Relaxed structures from a DFT study of one Pd atom on free-standing graphene with a four-atom hole (one C and its three neighbours) whose 6 rim atoms each carry one H

They can include metastable forms and reference structures, such as a clean host or a free molecule. Learned potentials proposed many of the starting structures, and made any amorphous part.

A slab (C68H6Pd), relaxed in r2SCAN+rVV10:
75
Lattice="14.7285 0 0 -7.3642 12.7552 0 0 0 14" pbc="T T F"
H -6.256 10.994 5.588
H -5.286 12.674 5.587
C 2.51 0.097 6.571
H 0.41 1.725 6.578
C 8.534 10.531 6.572
H 6.074 11.535 6.578
C 2.491 1.509 6.94
C 1.3 2.218 6.95
C 7.302 9.842 6.94
C -4.91 9.888 6.87
C 6.092 10.519 6.95
C -3.681 10.628 6.907
C -3.655 12.062 6.869
C 4.896 0 7.163
C 9.812 8.513 7.164
C -2.465 9.925 7.16
C 4.902 1.433 7.298
C 3.693 2.161 7.292
C -3.69 7.802 7.312
C 8.573 7.791 7.299
C -2.465 8.509 7.302
C 7.339 8.475 7.293
C -1.238 10.634 7.302
C -1.238 12.048 7.311
C 1.22 3.559 7.382
C 4.891 9.917 7.382
C 7.344 0.007 7.452
C 7.342 1.426 7.493
C 6.115 2.134 7.455
C 3.673 3.561 7.486
C 6.116 3.553 7.544
C 2.445 4.267 7.524
C -2.476 5.678 7.546
C 7.344 5.68 7.545
C 9.799 5.682 7.493
C 8.573 6.391 7.456
C 11.029 6.39 7.453
C -1.239 7.798 7.458
C 6.115 7.792 7.487
C -0.011 8.509 7.497
C 4.89 8.503 7.525
C -0.009 9.927 7.458
C 1.208 12.059 7.545
C 8.554 2.14 7.584
C 8.563 3.558 7.582
C -0.014 4.244 7.602
C 4.896 4.264 7.575
C 7.34 4.264 7.569
C 9.787 4.275 7.585
C -0.015 5.661 7.602
C 2.44 5.678 7.631
C 4.892 5.678 7.629
C -1.245 6.384 7.555
C 1.213 6.382 7.599
C 6.118 6.382 7.575
C 1.214 7.801 7.577
C 3.666 7.801 7.632
C 2.443 8.512 7.6
C 2.453 9.936 7.602
C 1.212 10.639 7.555
C 3.681 10.643 7.602
C 9.788 0.02 7.665
C 9.779 1.435 7.678
C 11.01 3.567 7.679
C 12.24 4.267 7.665
C 3.667 6.385 7.657
Pd -6.396 12.195 7.746
C 10.985 2.16 7.78
C -1.261 3.54 7.792
C 3.667 12.076 7.792
C 12.161 0.063 8.128
C 12.189 1.465 8.054
C 13.389 2.19 8.128
H -0.444 1.651 8.413
H 5.712 12.313 8.412

A slab (C68H6Pd), relaxed in r2SCAN+rVV10:
75
Lattice="14.7285 0 0 -7.3642 12.7552 0 0 0 14" pbc="T T F"
H -6.024 11.177 5.343
H 6.08 11.56 6.1
C 8.608 10.541 6.227
C 7.34 9.842 6.445
C 6.132 10.548 6.499
C -4.891 9.889 6.665
C 8.588 7.776 6.832
C -4.901 8.496 6.825
C 7.359 8.463 6.775
C 6.13 7.787 6.942
C 4.918 9.929 6.924
C -3.683 10.624 6.879
H 0.407 1.569 7.043
C 7.353 5.67 7.028
C 6.128 6.375 7.041
C 8.584 6.376 6.973
C -3.676 7.79 6.997
C -2.45 8.496 7.021
C 4.909 8.508 7.01
C -2.447 9.913 6.961
C -1.223 10.625 7.028
C -1.231 12.04 7.015
C 7.359 0 7.063
C 7.354 1.418 7.092
C 6.124 2.124 7.126
C 8.568 2.134 7.144
C 6.125 3.546 7.127
C 8.573 3.55 7.127
C 7.349 4.255 7.087
C 4.904 5.674 7.145
C 9.811 5.672 7.074
C 11.043 6.379 7.101
C 3.685 7.802 7.148
C 0.012 9.921 7.108
C 1.235 10.634 7.149
C -3.687 12.025 7.096
C 1.227 12.053 7.127
C -2.47 12.739 7.076
C 4.909 1.416 7.181
C 1.301 2.142 7.229
C 3.681 3.555 7.239
C 4.904 4.26 7.168
C 9.796 4.266 7.167
C -2.464 5.673 7.248
C 3.681 6.385 7.204
C -1.222 7.788 7.151
C 1.232 7.797 7.203
C 0.005 8.504 7.158
C 2.462 8.511 7.164
C 2.477 9.936 7.167
C 3.709 10.647 7.171
C 9.805 0.015 7.25
C 2.476 1.445 7.306
C 9.791 1.43 7.265
C 3.7 2.14 7.26
C 11.014 3.565 7.34
C 2.452 4.261 7.311
C 2.454 5.678 7.289
C -1.231 6.378 7.274
C 1.225 6.378 7.283
C 10.986 2.158 7.442
C 1.223 3.544 7.361
C 12.243 4.266 7.405
C -0.006 5.657 7.366
C 3.685 12.076 7.41
C -0.012 4.245 7.5
Pd -6.785 11.917 7.497
C -4.897 12.745 7.555
C -1.276 3.553 7.682
C 12.147 0.062 7.846
C 12.163 1.471 7.833
C 13.323 2.222 8.083
H 5.679 12.299 8.183
H -0.574 1.708 8.538
H -4.926 12.592 8.657

A slab (C68H6Pd), relaxed in r2SCAN+rVV10:
75
Lattice="14.7285 0 0 -7.3642 12.7552 0 0 0 14" pbc="T T F"
H -5.922 11.154 5.315
H 6.156 11.409 5.492
C 6.141 10.45 5.995
C 8.614 10.559 6.227
C 7.355 9.824 6.263
C 4.902 9.891 6.404
C 3.685 10.634 6.583
C 4.895 8.494 6.678
C 7.352 8.472 6.682
C 2.46 9.934 6.741
C 3.679 12.073 6.725
C 9.795 0.021 6.784
H -0.416 1.605 6.837
C 6.121 7.786 6.76
C 2.445 8.511 6.845
C -4.915 9.923 6.759
C 1.22 10.641 6.823
C 1.21 12.061 6.803
C 7.345 0.013 6.884
C 12.195 0.07 6.902
C 7.343 1.431 6.941
C 9.784 1.436 6.902
C 8.559 2.144 6.949
C 6.121 6.382 6.927
C 3.669 7.8 6.852
C 8.579 7.797 6.861
C -4.918 8.521 6.904
C -0.003 9.932 6.926
C -1.244 12.057 6.949
C 12.211 1.462 6.972
C 6.119 2.14 7.038
C 10.989 2.166 6.987
C 13.41 2.171 7.035
C 6.122 3.56 7.048
C 8.57 3.561 7.009
C 7.346 4.268 7.014
C 4.897 5.682 7.011
C 7.347 5.682 6.981
C 3.671 6.391 7.006
C 8.575 6.394 6.986
C 1.22 7.805 6.998
C -2.466 8.515 7.033
C -0.008 8.515 6.997
C -2.468 9.935 7
C -3.707 10.65 7
C -1.238 10.643 6.967
Pd -6.686 12.351 7.009
C 4.894 0.007 7.104
C 11.018 3.573 7.087
C 4.903 4.272 7.098
C 9.792 4.279 7.061
C 9.801 5.689 7.075
C 11.031 6.396 7.122
C -3.693 7.813 7.057
C -1.233 7.801 7.07
H 5.776 12.33 7.083
C 4.905 1.436 7.155
C -1.245 3.541 7.238
C 12.25 4.27 7.198
C -2.47 5.685 7.191
C -0.004 5.667 7.247
C 2.448 5.687 7.152
C -1.235 6.387 7.168
C 1.221 6.392 7.151
C -3.685 12.059 7.242
C 3.706 2.16 7.33
C 3.686 3.571 7.255
C 2.459 4.278 7.325
C 0.002 4.256 7.393
C 1.251 3.573 7.583
C 2.531 1.48 7.734
C 2.524 0.022 7.768
C 1.38 2.219 7.988
H 0.544 1.725 8.468
H -5.253 12.315 8.685

A slab (C68H6Pd), relaxed in r2SCAN+rVV10:
75
Lattice="14.7285 0 0 -7.3642 12.7552 0 0 0 14" pbc="T T F"
H 8.677 10.272 5.138
Pd -6.216 12.513 5.926
C 8.608 10.504 6.221
C 7.341 9.894 6.742
H 6.162 11.64 6.691
C -4.876 9.906 6.824
C 6.158 10.576 6.889
C 8.595 7.796 7.027
C -4.89 8.517 7.034
C 7.365 8.495 6.993
C -3.674 10.624 7.056
C 7.359 5.687 7.231
C 8.591 6.397 7.181
C 6.138 7.809 7.177
C -2.44 9.922 7.217
C -3.662 12.043 7.188
C -2.455 12.754 7.237
C 7.37 0.013 7.322
C 4.916 1.432 7.316
C 7.362 1.433 7.321
C 6.133 2.14 7.307
C 6.13 3.562 7.31
C 4.909 4.275 7.35
C 7.356 4.272 7.291
C 9.816 5.69 7.31
C 6.135 6.394 7.251
C -3.672 7.81 7.254
C -2.443 8.51 7.297
C 4.917 8.524 7.278
C 4.933 9.947 7.25
C -1.215 10.638 7.296
C -1.215 12.051 7.256
C 2.478 1.453 7.42
H 0.384 1.574 7.393
C 8.574 2.149 7.395
C 3.707 2.152 7.379
C 3.683 3.566 7.407
C 8.579 3.567 7.358
C 9.801 4.284 7.416
C 4.91 5.689 7.351
C -3.682 6.397 7.361
C 3.687 6.397 7.431
C -1.215 7.802 7.439
C 3.693 7.815 7.408
C 0.019 9.934 7.401
C 1.235 12.067 7.422
C -4.911 12.749 7.419
C 1.292 2.153 7.459
C 2.454 4.271 7.514
C -2.462 5.69 7.525
C 2.46 5.688 7.52
C 1.231 6.39 7.549
C 1.239 7.81 7.489
C 0.012 8.516 7.452
C 2.471 8.525 7.452
C 2.488 9.95 7.479
C 1.243 10.648 7.453
C 3.72 10.662 7.506
C 9.812 0.031 7.558
C 9.795 1.446 7.553
C 1.223 3.555 7.599
C 11.016 3.583 7.616
C -0.001 5.67 7.643
C -1.227 6.394 7.56
C 10.988 2.177 7.738
C 12.245 4.284 7.685
C 3.689 12.093 7.745
C -0.009 4.258 7.775
C -1.275 3.57 7.97
C 12.159 1.492 8.148
C 12.148 0.083 8.186
H -5.515 12.308 8.219
C 13.324 2.245 8.39
H 5.679 12.332 8.52
H -0.579 1.738 8.862

A slab (C68H6Pd), relaxed in r2SCAN+rVV10:
75
Lattice="14.7285 0 0 -7.3642 12.7552 0 0 0 14" pbc="T T F"
H 5.946 11.161 5.323
H -6.132 11.429 5.53
C 8.609 10.461 6.017
C 6.136 10.572 6.241
C 7.393 9.836 6.276
C -4.882 9.899 6.423
C -3.666 10.638 6.605
C -4.875 8.499 6.684
C 7.395 8.481 6.684
C 4.951 0.025 6.803
C 8.627 7.792 6.758
C -2.441 9.939 6.754
C 4.936 9.934 6.767
C -1.201 10.644 6.833
C -3.662 12.077 6.759
C -1.192 12.065 6.812
C 7.401 0.018 6.883
C 4.963 1.441 6.917
C 7.404 1.437 6.933
H 0.442 1.602 6.913
C 6.188 2.149 6.946
C 8.626 6.387 6.916
C -3.649 7.804 6.854
C 6.169 7.804 6.858
C -2.426 8.515 6.852
C 4.937 8.527 6.905
C 0.022 9.936 6.933
C 1.261 12.062 6.948
C 2.553 0.07 6.958
C 2.54 1.463 7.024
C 8.626 2.147 7.023
C 3.76 2.169 7.015
C 6.177 3.567 7.001
C 8.625 3.566 7.031
C 7.401 4.274 6.999
C 7.399 5.688 6.967
C 9.851 5.687 7
C -3.652 6.394 7.003
C 6.172 6.4 6.976
C -1.2 7.809 7.004
C 0.027 8.518 7.004
C 2.485 8.52 7.037
C 2.488 9.939 7.007
C 1.256 10.647 6.972
C 3.725 10.654 7.01
Pd 6.668 12.416 6.956
C 9.85 0.013 7.101
C 9.84 1.442 7.146
C 1.343 2.173 7.094
C 3.73 3.578 7.101
C 4.955 4.284 7.059
C 9.844 4.277 7.084
C 4.946 5.696 7.069
C 3.717 6.401 7.122
C 1.252 7.806 7.075
C 3.713 7.819 7.056
C 11.06 3.575 7.247
C 2.499 4.276 7.217
C -2.429 5.691 7.153
C 2.49 5.691 7.199
C -1.202 6.394 7.156
C 1.254 6.391 7.177
C 3.698 12.065 7.25
H -5.755 12.33 7.151
C 11.037 2.165 7.325
C 1.266 3.546 7.271
C -2.441 4.281 7.326
C 0.023 5.67 7.257
C 0.016 4.258 7.413
C -1.233 3.575 7.593
C 12.206 1.485 7.746
C 12.208 0.03 7.783
C 13.36 2.221 8.005
H -0.545 1.731 8.509
H 5.286 12.311 8.677
